Relaxed structures from a DFT study of gaseous GaMe(OSiMe3); name: methyl(trimethylsiloxo)gallium

They can include metastable forms and fragments. An ion may have rearranged or come apart. Learned potentials proposed many of the starting structures.

The neutral form of GaMe(OSiMe3) (4 C, 1 Ga, 12 H, 1 O and 1 Si atoms, doublet), relaxed in ωB97X-D3(BJ):
19
pbc="F F F"
Ga -1.014 0.873 -1.938
C -0.546 2.486 -3.016
H 0.498 2.376 -3.349
H -1.205 2.622 -3.884
H -0.615 3.363 -2.353
C -1.371 -0.445 1.736
Si 0.17 -0.5 0.674
C 0.341 -2.212 -0.065
C 1.672 -0.103 1.711
O 0.065 0.622 -0.524
H -1.314 -1.175 2.56
H -2.269 -0.681 1.141
H -1.51 0.555 2.179
H 0.434 -2.978 0.723
H 1.234 -2.279 -0.707
H -0.538 -2.468 -0.678
H 2.589 -0.131 1.102
H 1.787 -0.828 2.534
H 1.59 0.903 2.153

The cation of GaMe(OSiMe3) (4 C, 1 Ga, 12 H, 1 O and 1 Si atoms, charge +1, singlet), relaxed in ωB97X-D3(BJ):
19
pbc="F F F"
Ga 2.202 -0.641 0.311
C 4.015 -1.163 0.542
H 4.198 -1.336 1.612
H 4.192 -2.087 -0.028
H 4.666 -0.358 0.171
C -1.897 -1.229 -0.714
Si -1.017 0.294 -0.132
C -0.956 1.631 -1.412
C -1.609 0.891 1.517
O 0.617 -0.184 0.112
H -1.855 -2.034 0.036
H -1.478 -1.606 -1.659
H -2.96 -0.999 -0.892
H -0.364 2.495 -1.071
H -1.976 1.992 -1.624
H -0.532 1.267 -2.361
H -1.565 0.096 2.278
H -1.022 1.752 1.874
H -2.659 1.217 1.441

The anion of GaMe(OSiMe3) (4 C, 1 Ga, 12 H, 1 O and 1 Si atoms, charge -1, singlet), relaxed in ωB97X-D3(BJ):
19
pbc="F F F"
Ga -1.338 0.726 -2.013
C -0.512 2.41 -2.898
H 0.533 2.192 -3.194
H -1.066 2.761 -3.789
H -0.476 3.231 -2.156
C -1.36 -0.436 1.709
Si 0.141 -0.429 0.564
C 0.357 -2.198 -0.059
C 1.646 -0.046 1.643
O 0.019 0.643 -0.623
H -1.247 -1.165 2.531
H -2.266 -0.69 1.135
H -1.514 0.563 2.152
H 0.459 -2.917 0.773
H 1.254 -2.278 -0.697
H -0.514 -2.488 -0.669
H 2.57 -0.072 1.041
H 1.752 -0.771 2.469
H 1.561 0.964 2.08

The neutral form of Ga(OSiMe3) (3 C, 1 Ga, 9 H, 1 O and 1 Si atoms, singlet), relaxed in ωB97X-D3(BJ):
15
pbc="F F F"
Ga 2.369 0.973 2.616
C 0.616 -1.613 -0.555
Si 0.16 0.053 0.163
C 0.18 1.348 -1.188
C -1.546 -0.034 0.924
O 1.25 0.459 1.317
H 1.621 -1.586 -1.004
H -0.097 -1.918 -1.338
H 0.615 -2.391 0.226
H 1.178 1.422 -1.648
H -0.542 1.103 -1.984
H -0.084 2.34 -0.787
H -2.304 -0.308 0.172
H -1.835 0.938 1.357
H -1.581 -0.786 1.729

The cation of Ga(OSiMe3) (3 C, 1 Ga, 9 H, 1 O and 1 Si atoms, charge +1, doublet), relaxed in ωB97X-D3(BJ):
15
pbc="F F F"
Ga 2.462 0.851 2.752
C 0.541 -1.669 -0.526
Si 0.409 0.063 0.084
C 0.201 1.397 -1.168
C -1.654 0.003 0.892
O 1.157 0.426 1.426
H 1.541 -1.788 -0.982
H -0.209 -1.885 -1.302
H 0.451 -2.403 0.287
H 1.173 1.532 -1.676
H -0.542 1.125 -1.932
H -0.076 2.357 -0.708
H -2.167 -0.249 -0.045
H -1.745 1.031 1.259
H -1.543 -0.79 1.639
